Relaxed structures from a DFT study of cleavage through a sheet of interstitial H in the (100) plane of Mo (Im-3m); 10.07 H per nm² or 1 per primitive cell of the plane, neutral cell, cut between atomic planes 1.58 Å apart

They can include metastable forms, forms that only their symmetry keeps from distorting, and reference structures, such as a clean host or a free molecule. Many lattices were held, and may come from another functional. Learned potentials proposed many of the starting structures, and made any amorphous part.

A slab (1 H and 10 Mo atoms), relaxed in r2SCAN with the first 2 atoms held:
11
Lattice="3.1514 0 0 0 3.1514 0 0 0 26.7" pbc="T T F"
Mo 1.576 1.576 12.553
Mo 0 0 14.128
Mo 1.576 1.579 6.407
Mo 0 0.007 7.773
Mo 1.576 1.583 9.419
Mo 0 0.008 10.949
Mo 1.576 1.573 15.737
Mo 0 3.148 17.261
Mo 1.576 1.547 18.899
Mo 0 0.073 20.307
H 1.576 1.206 20.87

A slab (1 H and 10 Mo atoms), relaxed in r2SCAN with the first 2 atoms held:
11
Lattice="3.1514 0 0 0 3.1514 0 0 0 26.7" pbc="T T F"
Mo 1.576 1.576 12.553
Mo 0 0 14.128
Mo 1.576 1.575 6.411
Mo 0 3.149 7.78
Mo 1.576 1.573 9.422
Mo 0 3.149 10.958
Mo 1.576 1.576 15.737
Mo 0 0.002 17.278
Mo 1.576 1.576 18.876
Mo 0 3.145 20.335
H 1.576 3.112 21.386

A periodic cell of the crystal with a sheet of the guest (Mo10H), relaxed in r2SCAN with its height free:
{"group": "P-4m2", "cell": {"a": 3.151, "c": 16.037}, "sites": [["H", "1d", 0, 0, 0.5], ["Mo", "2g", 0, 0.5, 0.1491], ["Mo", "2g", 0, 0.5, 0.3446], ["Mo", "2g", 0, 0.5, 0.5604], ["Mo", "2g", 0, 0.5, 0.7554], ["Mo", "2g", 0, 0.5, 0.9518]]}

A periodic cell of the crystal with a sheet of the guest (1 H and 10 Mo atoms), relaxed in r2SCAN with its height free:
11
Lattice="3.1514 0 0 0 3.1514 0 0 0 16.0089" pbc="T T T"
Mo 1.659 1.56 0.93
Mo 0.083 3.127 2.45
Mo 1.659 1.564 4.036
Mo 0.083 3.138 5.608
Mo 1.659 1.558 7.188
Mo 0.083 3.138 8.768
Mo 1.659 1.564 10.34
Mo 0.083 3.127 11.926
Mo 1.659 1.56 13.446
H 1.659 0.899 15.193
Mo 0.083 3.038 15.193
